Relaxed structures: F-43m ZnTe(110) on Pnma BaCeO3(001)

2 cells of ZnTe(110) on 1 of BaCeO3(001), with [001] along [100]; the film is strained by +2.0% and +1.8% in the plane and −1.2% along its normal. The learned potential PET-MAD placed the film on the substrate, for up to three pairs of terminations. DFT then relaxed up to 6 Å on each side of the interface, with the rest of the substrate held and the rest of the film rigid, and the same atoms of each slab alone.

The interface (12 Ba, 12 Ce, 36 O, 18 Te and 18 Zn atoms), relaxed in r2SCAN+rVV10:
96
Lattice="6.2092 0 0 0 8.7649 0 0 0 50.4" pbc="T T F"
O 4.169 4.437 7.043
O 4.169 8.705 7.041
O 0.321 2.191 7.44
Ba 2.969 2.19 7.771
Ce 6.001 0.055 7.908
Ce 6.003 4.326 7.907
Ba 2.92 6.574 7.87
O 0.187 6.574 8.055
O 1.745 0.226 9.262
O 1.742 4.152 9.263
O 4.987 0.353 9.792
O 4.986 4.032 9.792
O 3.32 6.574 10.489
Ba 0.192 2.193 11.015
Ce 3.11 4.386 10.995
Ba 6.097 6.573 11.007
Ce 3.11 8.762 10.996
O 2.97 2.192 11.489
O 1.368 4.756 12.396
O 1.368 8.392 12.396
O 4.472 4.756 12.759
O 4.472 8.392 12.759
O 6.108 2.191 13.64
Ce 0 0 14.136
Ce 0 4.383 14.136
Ba 2.965 6.574 14.095
Ba 3.244 2.191 14.177
O 0.101 6.574 14.632
O 1.737 0.373 15.513
O 1.737 4.009 15.513
O 4.842 0.373 15.875
O 4.842 4.009 15.875
O 3.206 6.574 16.756
Ba 0.14 2.191 17.211
Ce 3.105 0 17.252
Ce 3.105 4.383 17.252
Ba 6.07 6.574 17.293
O 3.003 2.191 17.748
O 1.368 4.756 18.629
O 1.368 8.392 18.629
O 4.472 4.756 18.992
O 4.472 8.392 18.992
O 6.107 2.191 20.036
Ce 0.004 4.408 20.346
Ce 0.004 8.739 20.346
Ba 2.995 6.575 20.4
Ba 3.212 2.191 20.5
O 0.083 6.574 20.697
O 1.804 0.152 21.679
O 1.803 4.23 21.678
O 4.872 0.121 22.234
O 4.873 4.261 22.233
O 2.947 6.574 23.092
Ba 0.254 2.191 23.232
O 2.953 2.192 23.262
Ba 0.204 6.572 23.301
Ce 3.108 0.004 23.563
Ce 3.107 4.374 23.562
O 1.208 4.403 24.579
O 1.209 8.742 24.58
Te 4.81 2.188 26.231
Zn 0.22 4.382 26.233
Te 4.764 6.57 26.239
Zn 0.22 8.758 26.233
Zn 3.279 2.185 28.388
Te 1.764 4.375 28.368
Zn 3.263 6.568 28.411
Te 1.763 8.761 28.369
Te 4.868 2.184 30.496
Zn 0.176 4.372 30.487
Te 4.873 6.566 30.5
Zn 0.175 8.761 30.488
Zn 3.284 2.182 32.613
Te 1.759 4.374 32.612
Zn 3.284 6.564 32.613
Te 1.759 8.757 32.612
Te 4.864 2.183 34.738
Zn 0.179 4.373 34.739
Te 4.864 6.565 34.738
Zn 0.179 8.756 34.739
Zn 3.284 2.182 36.866
Te 1.759 4.374 36.865
Zn 3.284 6.564 36.866
Te 1.759 8.757 36.865
Te 4.851 2.19 39
Zn 0.168 4.38 38.965
Te 4.851 6.572 39
Zn 0.168 8.762 38.965
Te 1.765 0.005 41.092
Te 1.765 4.387 41.092
Zn 3.291 2.196 41.173
Zn 3.291 6.578 41.173
Zn 5.922 0.005 42.68
Zn 5.922 4.387 42.68
Te 4.716 2.197 43.385
Te 4.716 6.579 43.385

The strained slab of F-43m ZnTe(110) alone (18 Te and 18 Zn atoms), relaxed in r2SCAN+rVV10:
36
Lattice="6.2092 0 0 0 8.7649 0 0 0 30.72" pbc="T T F"
Te 4.719 2.189 6.715
Te 4.721 6.572 6.715
Zn 5.922 4.379 7.419
Zn 5.925 8.763 7.417
Zn 3.294 2.189 8.926
Zn 3.295 6.57 8.927
Te 1.768 4.38 9.007
Te 1.771 8.762 9.005
Te 4.854 2.182 11.098
Zn 0.171 4.373 11.132
Te 4.855 6.566 11.099
Zn 0.172 8.755 11.131
Zn 3.289 2.175 13.233
Te 1.764 4.367 13.232
Zn 3.289 6.557 13.233
Te 1.764 8.75 13.232
Te 4.869 2.176 15.358
Zn 0.184 4.366 15.359
Te 4.869 6.558 15.358
Zn 0.184 8.749 15.359
Zn 3.289 2.175 17.486
Te 1.764 4.367 17.485
Zn 3.289 6.557 17.486
Te 1.764 8.75 17.485
Te 4.856 2.183 19.62
Zn 0.174 4.373 19.585
Te 4.856 6.565 19.62
Zn 0.174 8.755 19.585
Te 1.77 4.38 21.712
Te 1.77 8.763 21.712
Zn 3.296 2.188 21.793
Zn 3.296 6.571 21.793
Zn 5.927 4.38 23.3
Zn 5.927 8.763 23.3
Te 4.721 2.19 24.005
Te 4.721 6.572 24.005

The interface (12 Ba, 12 Ce, 36 O, 18 Te and 18 Zn atoms), relaxed in r2SCAN+rVV10:
96
Lattice="6.2092 0 0 0 8.7649 0 0 0 50.4" pbc="T T F"
O 2.114 4.449 6.989
O 2.113 8.697 6.986
O 5.881 2.192 7.415
Ce 0.283 0.072 7.857
Ba 3.258 2.191 7.913
Ce 0.283 4.31 7.859
Ba 3.34 6.573 7.853
O 6.104 6.575 8.081
O 4.644 0.202 9.434
O 4.643 4.18 9.435
O 1.418 0.55 9.607
O 1.416 3.826 9.605
O 2.903 6.573 10.451
Ce 3.075 0.004 11.011
Ba 6.104 2.191 10.99
Ce 3.073 4.38 11.01
Ba 6.164 6.576 10.966
O 3.244 2.191 11.515
O 1.368 4.756 12.405
O 1.368 8.392 12.405
O 4.472 4.756 12.767
O 4.472 8.392 12.767
O 6.108 2.191 13.648
Ce 0 0 14.144
Ce 0 4.383 14.144
Ba 2.965 6.574 14.103
Ba 3.244 2.191 14.185
O 0.101 6.574 14.64
O 1.737 0.373 15.521
O 1.737 4.009 15.521
O 4.842 0.373 15.883
O 4.842 4.009 15.883
O 3.206 6.574 16.764
Ba 0.14 2.191 17.219
Ce 3.105 0 17.26
Ce 3.105 4.383 17.26
Ba 6.07 6.574 17.301
O 3.003 2.191 17.756
O 1.368 4.756 18.637
O 1.368 8.392 18.637
O 4.472 4.756 19
O 4.472 8.392 19
O 6.204 2.191 20.044
Ce 6.174 4.407 20.357
Ce 6.175 8.738 20.357
Ba 3.04 6.572 20.454
Ba 3.108 2.19 20.553
O 0.087 6.572 20.728
O 4.513 0.14 21.839
O 4.511 4.242 21.838
O 1.468 0.167 22.125
O 1.465 4.213 22.128
O 3.253 6.572 23.139
O 3.303 2.19 23.326
Ba 6.01 2.188 23.268
Ba 6.007 6.569 23.323
Ce 3.138 0.009 23.614
Ce 3.137 4.369 23.614
O 5.039 4.409 24.637
O 5.039 8.727 24.637
Te 1.419 2.177 26.288
Zn 6.013 4.379 26.293
Te 1.466 6.56 26.282
Zn 6.013 8.746 26.293
Zn 2.952 2.173 28.442
Te 4.464 4.364 28.422
Te 4.464 8.747 28.423
Zn 2.962 6.556 28.459
Zn 6.053 4.36 30.54
Zn 6.054 8.747 30.541
Te 1.361 2.171 30.551
Te 1.357 6.553 30.553
Zn 2.947 2.168 32.667
Te 4.472 4.36 32.667
Zn 2.947 6.55 32.667
Te 4.472 8.742 32.667
Te 1.367 2.169 34.793
Zn 6.052 4.359 34.794
Te 1.367 6.551 34.793
Zn 6.052 8.741 34.794
Zn 2.947 2.168 36.92
Te 4.472 4.36 36.919
Zn 2.947 6.55 36.92
Te 4.472 8.742 36.919
Zn 6.063 4.366 39.02
Zn 6.063 8.748 39.02
Te 1.38 2.175 39.055
Te 1.38 6.558 39.055
Te 4.466 4.373 41.147
Te 4.466 8.756 41.147
Zn 2.94 2.181 41.228
Zn 2.94 6.564 41.228
Zn 0.309 4.373 42.735
Zn 0.309 8.755 42.735
Te 1.515 2.183 43.44
Te 1.515 6.565 43.44

The interface (12 Ba, 12 Ce, 36 O, 18 Te and 18 Zn atoms), relaxed in r2SCAN+rVV10:
96
Lattice="6.2092 0 0 0 8.7649 0 0 0 50.4" pbc="T T F"
O 2.03 4.409 6.951
O 4.265 8.608 7.062
O 5.993 2.202 7.604
Ba 3.218 2.223 7.884
Ce 0.231 4.331 7.906
Ce 6.077 0.022 7.964
Ba 3.081 6.569 7.993
O 0.172 6.567 8.283
O 1.827 0.322 9.21
O 4.578 4.16 9.411
O 1.424 3.908 9.645
O 5.026 0.201 9.871
O 3.132 6.577 10.606
Ba 0.049 2.192 11.05
Ce 3.095 0.003 11.052
Ce 3.088 4.376 11.065
Ba 6.092 6.571 11.065
O 3.117 2.177 11.55
O 1.368 4.756 12.45
O 1.368 8.392 12.45
O 4.472 4.756 12.813
O 4.472 8.392 12.813
O 6.108 2.191 13.694
Ba 2.965 6.574 14.148
Ce 0 0 14.19
Ba 3.244 2.191 14.231
Ce 0 4.383 14.19
O 0.101 6.574 14.685
O 1.737 0.373 15.566
O 1.737 4.009 15.566
O 4.842 0.373 15.929
O 4.842 4.009 15.929
O 3.206 6.574 16.81
Ce 3.105 0 17.306
Ba 0.14 2.191 17.265
Ce 3.105 4.383 17.306
Ba 6.07 6.574 17.347
O 3.003 2.191 17.802
O 1.368 4.756 18.683
O 1.368 8.392 18.683
O 4.472 4.756 19.045
O 4.472 8.392 19.045
O 0.039 2.16 20.093
Ce 6.202 4.397 20.4
Ce 6.198 8.726 20.418
Ba 3.114 2.164 20.549
Ba 3.026 6.539 20.479
O 6.163 6.577 20.794
O 1.787 0.066 21.796
O 4.483 4.08 21.82
O 1.524 4.303 22.021
O 4.841 0.159 22.337
O 3.059 6.515 23.183
Ba 0.174 2.188 23.338
O 2.893 2.219 23.354
Ba 0.178 6.611 23.394
Ce 3.371 4.356 23.581
Ce 3.048 0.012 23.661
O 5.479 4.399 24.368
O 1.119 8.754 24.717
Zn 0.039 0.006 26.325
Zn 5.486 4.397 26.321
Te 4.369 1.979 26.403
Te 4.332 6.803 26.394
Te 1.266 4.392 28.229
Zn 2.793 2.174 28.499
Zn 2.792 6.603 28.512
Te 1.304 0.005 28.58
Zn 5.994 4.387 30.479
Zn 5.833 0.009 30.603
Te 4.398 2.242 30.585
Te 4.404 6.537 30.588
Te 1.28 0.006 32.683
Zn 2.805 2.196 32.684
Te 1.28 4.389 32.683
Zn 2.805 6.579 32.684
Zn 5.91 0.005 34.811
Te 4.385 2.197 34.81
Zn 5.91 4.388 34.811
Te 4.385 6.58 34.81
Te 1.28 0.006 36.936
Zn 2.805 2.196 36.937
Te 1.28 4.389 36.936
Zn 2.805 6.579 36.937
Zn 5.899 0.012 39.037
Zn 5.899 4.394 39.037
Te 4.372 2.204 39.072
Te 4.372 6.587 39.072
Te 1.287 0.019 41.164
Zn 2.812 2.21 41.244
Te 1.287 4.402 41.164
Zn 2.812 6.593 41.244
Zn 5.443 0.019 42.752
Zn 5.443 4.402 42.752
Te 4.237 2.211 43.457
Te 4.237 6.594 43.457
